Relaxed structures: P3121 Te(10-10) on R-3m TlSbTe2(10-14)

3 cells of Te(10-10) on 2 of TlSbTe2(10-14), with [1-210] along [1-210]; the film is strained by +4.2% and −0.4% in the plane and −3.2% along its normal. The learned potential PET-MAD placed the film on the substrate, for up to three pairs of terminations. DFT then relaxed up to 6 Å on each side of the interface, with the rest of the substrate held and the rest of the film rigid, and the same atoms of each slab alone.

The strained slab of P3121 Te(10-10) alone (Te54), relaxed in r2SCAN+rVV10:
54
Lattice="4.4486 0 0 0 18.604 0 0 0 34.56" pbc="T T F"
Te 1.014 1.933 6.938
Te 1.016 8.134 6.937
Te 1.014 14.335 6.937
Te 3.803 3.997 7.845
Te 3.803 10.197 7.843
Te 3.801 16.399 7.844
Te 1.077 6.076 8.867
Te 1.077 12.276 8.867
Te 1.076 18.478 8.867
Te 3.298 1.957 10.676
Te 3.298 8.158 10.676
Te 3.298 14.359 10.676
Te 1.579 4.018 11.666
Te 1.579 10.22 11.666
Te 1.579 16.421 11.666
Te 3.312 6.077 12.648
Te 3.312 12.279 12.648
Te 3.312 18.48 12.648
Te 1.08 1.951 14.407
Te 1.08 8.152 14.407
Te 1.08 14.353 14.407
Te 3.803 4.018 15.412
Te 3.803 10.22 15.412
Te 3.803 16.421 15.412
Te 1.087 6.077 16.394
Te 1.087 12.279 16.394
Te 1.087 18.48 16.394
Te 3.304 1.951 18.153
Te 3.304 8.152 18.153
Te 3.304 14.353 18.153
Te 1.579 4.018 19.157
Te 1.579 10.22 19.157
Te 1.579 16.421 19.157
Te 3.312 6.077 20.14
Te 3.312 12.279 20.14
Te 3.312 18.48 20.14
Te 1.08 1.951 21.899
Te 1.08 8.152 21.899
Te 1.08 14.353 21.899
Te 3.803 4.018 22.903
Te 3.803 10.22 22.903
Te 3.803 16.421 22.903
Te 1.079 6.082 23.862
Te 1.079 12.283 23.862
Te 1.079 18.485 23.862
Te 3.298 1.977 25.699
Te 3.298 8.179 25.699
Te 3.298 14.38 25.699
Te 1.585 4.034 26.779
Te 1.585 10.235 26.779
Te 1.585 16.436 26.779
Te 3.241 6.102 27.643
Te 3.241 12.304 27.643
Te 3.241 18.505 27.643
